Relaxed structures: Ba2Sr2P2O

In Ba2Sr2P2O, every Sr atom was replaced by Mg, Cd or Pb. Each began in the structure of Ba2Sr2P2O, and the atoms and the lattice relaxed within its symmetry.

Ba2Sr2P2O (I4/mmm), relaxed in GAM (VASP):
{"group": "I4/mmm", "cell": {"a": 4.933, "c": 16.921}, "sites": [["Ba", "4e", 0, 0, 0.1745], ["O", "2a", 0, 0, 0], ["P", "4e", 0, 0, 0.3689], ["Sr", "4c", 0, 0.5, 0]]}

Ba2Mg2P2O (I4/mmm), relaxed in r2SCAN (our DFT code):
{"group": "I4/mmm", "cell": {"a": 4.336, "c": 16.719}, "sites": [["Ba", "4e", 0, 0, 0.1631], ["Mg", "4c", 0, 0.5, 0], ["O", "2a", 0, 0, 0], ["P", "4e", 0, 0, 0.3893]]}

Ba2Mg2P2O (I4/mmm), relaxed in PBEsol (our DFT code):
{"group": "I4/mmm", "cell": {"a": 4.305, "c": 16.481}, "sites": [["Ba", "4e", 0, 0, 0.1634], ["Mg", "4c", 0, 0.5, 0], ["O", "2a", 0, 0, 0], ["P", "4e", 0, 0, 0.3883]]}

Ba2Cd2P2O (I4/mmm), unstable to distortion according to a learned potential, relaxed in PBEsol (our DFT code):
{"group": "I4/mmm", "cell": {"a": 4.55, "c": 16.102}, "sites": [["Ba", "4e", 0, 0, 0.1616], ["Cd", "4c", 0, 0.5, 0], ["O", "2a", 0, 0, 0], ["P", "4e", 0, 0, 0.3823]]}

Ba2Cd2P2O (I4/mmm), unstable to distortion according to a learned potential, relaxed in GAM (VASP):
{"group": "I4/mmm", "cell": {"a": 4.681, "c": 16.631}, "sites": [["Ba", "4e", 0, 0, 0.1608], ["Cd", "4c", 0, 0.5, 0], ["O", "2a", 0, 0, 0], ["P", "4e", 0, 0, 0.3777]]}

Ba2Cd2P2O (I4/mmm), unstable to distortion according to a learned potential, relaxed in HSE06 (our DFT code):
{"group": "I4/mmm", "cell": {"a": 4.582, "c": 16.356}, "sites": [["Ba", "4e", 0, 0, 0.1617], ["Cd", "4c", 0, 0.5, 0], ["O", "2a", 0, 0, 0], ["P", "4e", 0, 0, 0.3819]]}

Ba2Pb2P2O (I4/mmm), unstable to distortion according to a learned potential, relaxed in PBEsol (our DFT code):
{"group": "I4/mmm", "cell": {"a": 4.848, "c": 16.181}, "sites": [["Ba", "4e", 0, 0, 0.1665], ["O", "2a", 0, 0, 0], ["P", "4e", 0, 0, 0.3687], ["Pb", "4c", 0, 0.5, 0]]}

Ba2Pb2P2O (I4/mmm), unstable to distortion according to a learned potential, relaxed in GAM (VASP):
{"group": "I4/mmm", "cell": {"a": 4.985, "c": 16.776}, "sites": [["Ba", "4e", 0, 0, 0.1666], ["O", "2a", 0, 0, 0], ["P", "4e", 0, 0, 0.3642], ["Pb", "4c", 0, 0.5, 0]]}

Ba2Pb2P2O (I4/mmm), unstable to distortion according to a learned potential, relaxed in HSE06 (our DFT code):
{"group": "I4/mmm", "cell": {"a": 4.885, "c": 16.429}, "sites": [["Ba", "4e", 0, 0, 0.1668], ["O", "2a", 0, 0, 0], ["P", "4e", 0, 0, 0.3686], ["Pb", "4c", 0, 0.5, 0]]}

Ba2Cd2P2O (I4/mmm), held on the lattice of Ba2Sr2P2O, relaxed in r2SCAN (our DFT code):
{"group": "I4/mmm", "cell": {"a": 4.876, "c": 16.794}, "sites": [["Ba", "4e", 0, 0, 0.1543], ["Cd", "4c", 0, 0.5, 0], ["O", "2a", 0, 0, 0], ["P", "4e", 0, 0, 0.3855]]}

Ba2Cd2P2O (I4/mmm), held on the lattice of Ba2Sr2P2O, relaxed in PBEsol (our DFT code):
{"group": "I4/mmm", "cell": {"a": 4.823, "c": 16.569}, "sites": [["Ba", "4e", 0, 0, 0.1535], ["Cd", "4c", 0, 0.5, 0], ["O", "2a", 0, 0, 0], ["P", "4e", 0, 0, 0.3873]]}

Ba2Cd2P2O (I4/mmm), held on the lattice of Ba2Sr2P2O, relaxed in GAM (VASP):
{"group": "I4/mmm", "cell": {"a": 4.933, "c": 16.92}, "sites": [["Ba", "4e", 0, 0, 0.1551], ["Cd", "4c", 0, 0.5, 0], ["O", "2a", 0, 0, 0], ["P", "4e", 0, 0, 0.3799]]}

Ba2Cd2P2O (I4/mmm), held on the lattice of Ba2Sr2P2O, relaxed in HSE06 (our DFT code):
{"group": "I4/mmm", "cell": {"a": 4.864, "c": 16.773}, "sites": [["Ba", "4e", 0, 0, 0.1545], ["Cd", "4c", 0, 0.5, 0], ["O", "2a", 0, 0, 0], ["P", "4e", 0, 0, 0.3856]]}
